Relaxed crystal structures

Cu2MnSiO4 (I-42m), relaxed in r2SCAN+U:
{"group": "I-42m", "cell": {"a": 4.531, "c": 9.014}, "sites": [["Mn", "2a", 0, 0, 0], ["Cu", "4d", 0, 0.5, 0.25], ["Si", "2b", 0, 0, 0.5], ["O", "8i", 0.2105, 0.2105, 0.3971]]}

LiCu3MnTeO6 (C2), relaxed in r2SCAN+U:
{"group": "C2", "cell": {"a": 5.396, "b": 9.409, "c": 6.081, "beta": 108.36}, "sites": [["Te", "2a", 0, 0, 0], ["Mn", "2a", 0, 0.3326, 0], ["Li", "2a", 0, 0.6666, 0], ["Cu", "2b", 0, 0.5033, 0.5], ["Cu", "2b", 0, 0.142, 0.5], ["Cu", "2b", 0, 0.8558, 0.5], ["O", "4c", 0.3669, 0.0012, 0.1799], ["O", "4c", 0.9117, 0.1501, 0.1803], ["O", "4c", 0.9153, 0.8485, 0.1804]]}

Cu3CdMnSbO6 (C2), relaxed in r2SCAN+U:
{"group": "C2", "cell": {"a": 5.643, "b": 9.832, "c": 6.136, "beta": 109.06}, "sites": [["Sb", "2a", 0, 0, 0], ["Mn", "2a", 0, 0.3329, 0], ["Cd", "2a", 0, 0.667, 0], ["Cu", "2b", 0, 0.4944, 0.5], ["Cu", "2b", 0, 0.1427, 0.5], ["Cu", "2b", 0, 0.8621, 0.5], ["O", "4c", 0.3653, 0.993, 0.1825], ["O", "4c", 0.9266, 0.1526, 0.1835], ["O", "4c", 0.905, 0.854, 0.1824]]}

Cu3CdMnAsO6 (C2), relaxed in r2SCAN+U:
{"group": "C2", "cell": {"a": 5.478, "b": 9.61, "c": 6.04, "beta": 109.29}, "sites": [["As", "2a", 0, 0, 0], ["Mn", "2a", 0, 0.3325, 0], ["Cd", "2a", 0, 0.6674, 0], ["Cu", "2b", 0, 0.4958, 0.5], ["Cu", "2b", 0, 0.1351, 0.5], ["Cu", "2b", 0, 0.8686, 0.5], ["O", "4c", 0.3484, 0.9934, 0.1774], ["O", "4c", 0.9361, 0.1436, 0.1792], ["O", "4c", 0.915, 0.8625, 0.1777]]}

Cu3HgMnSbO6 (C2), relaxed in r2SCAN+U:
{"group": "C2", "cell": {"a": 5.699, "b": 9.948, "c": 6.165, "beta": 109.43}, "sites": [["Sb", "2a", 0, 0, 0], ["Mn", "2a", 0, 0.3324, 0], ["Hg", "2a", 0, 0.667, 0], ["Cu", "2b", 0, 0.4918, 0.5], ["Cu", "2b", 0, 0.1411, 0.5], ["Cu", "2b", 0, 0.8661, 0.5], ["O", "4c", 0.3625, 0.9879, 0.1839], ["O", "4c", 0.9398, 0.1524, 0.1865], ["O", "4c", 0.9011, 0.8587, 0.1836]]}

Cu3HgMnSbO6 (C2), relaxed in r2SCANh:
{"group": "C2", "cell": {"a": 5.695, "b": 9.922, "c": 6.111, "beta": 109.38}, "sites": [["Sb", "2a", 0, 0, 0], ["Mn", "2a", 0, 0.3326, 0], ["Hg", "2a", 0, 0.6669, 0], ["Cu", "2b", 0, 0.4916, 0.5], ["Cu", "2b", 0, 0.1445, 0.5], ["Cu", "2b", 0, 0.8628, 0.5], ["O", "4c", 0.3612, 0.9881, 0.1844], ["O", "4c", 0.9388, 0.1523, 0.1865], ["O", "4c", 0.9008, 0.8587, 0.1838]]}

AgCu3MnTeO6 (C2), relaxed in r2SCAN+U:
{"group": "C2", "cell": {"a": 5.652, "b": 9.965, "c": 6.174, "beta": 110.16}, "sites": [["Te", "2a", 0, 0, 0], ["Mn", "2a", 0, 0.3307, 0], ["Ag", "2a", 0, 0.6677, 0], ["Cu", "2b", 0, 0.4909, 0.5], ["Cu", "2b", 0, 0.1356, 0.5], ["Cu", "2b", 0, 0.8738, 0.5], ["O", "4c", 0.3561, -0.0169, 0.1831], ["O", "4c", 0.9593, 0.1484, 0.1891], ["O", "4c", 0.904, 0.8659, 0.1837]]}

Cu3HgMnAsO6 (C2), relaxed in r2SCAN+U:
{"group": "C2", "cell": {"a": 5.538, "b": 9.743, "c": 6.062, "beta": 109.75}, "sites": [["As", "2a", 0, 0, 0], ["Mn", "2a", 0, 0.332, 0], ["Hg", "2a", 0, 0.6676, 0], ["Cu", "2b", 0, 0.4947, 0.5], ["Cu", "2b", 0, 0.1332, 0.5], ["Cu", "2b", 0, 0.8718, 0.5], ["O", "4c", 0.3461, 0.9891, 0.1782], ["O", "4c", 0.9483, 0.1431, 0.1818], ["O", "4c", 0.9125, 0.8667, 0.1786]]}

Cu3HgMnSbO6 (C2), relaxed in r2SCAN+U:
{"group": "C2", "cell": {"a": 5.572, "b": 9.657, "c": 6.186, "beta": 106.68}, "sites": [["Sb", "2a", 0, 0, 0], ["Mn", "2a", 0, 0.3254, 0], ["Cu", "2a", 0, 0.6759, 0], ["Hg", "2b", 0, 0.5024, 0.5], ["Cu", "2b", 0, 0.1428, 0.5], ["Cu", "2b", 0, 0.8582, 0.5], ["O", "4c", 0.37, 0.9975, 0.1626], ["O", "4c", 0.9367, 0.1525, 0.1919], ["O", "4c", 0.9081, 0.8522, 0.187]]}

Cu3HgMnSbO6 (P1), relaxed in r2SCAN+U:
{"group": "P1", "cell": {"a": 5.622, "b": 5.567, "c": 6.221, "alpha": 101.57, "beta": 95.41, "gamma": 120.11}, "sites": [["Sb", "1a", 0, 0, 0], ["Mn", "1a", 0.665, 0.3195, 0.0015], ["Cu", "1a", 0.3971, 0.7736, 0.1799], ["Hg", "1a", 0.4831, 0.4969, 0.5195], ["Cu", "1a", 0.856, 0.1424, 0.5131], ["Cu", "1a", 0.1438, 0.8665, 0.5055], ["O", "1a", 0.365, 0.3711, 0.1794], ["O", "1a", 0.6437, 0.6189, 0.8491], ["O", "1a", 0.7894, 0.104, 0.2066], ["O", "1a", 0.9023, 0.2016, 0.8179], ["O", "1a", 0.0407, 0.7634, 0.1923], ["O", "1a", 0.2453, 0.9509, 0.8145]]}
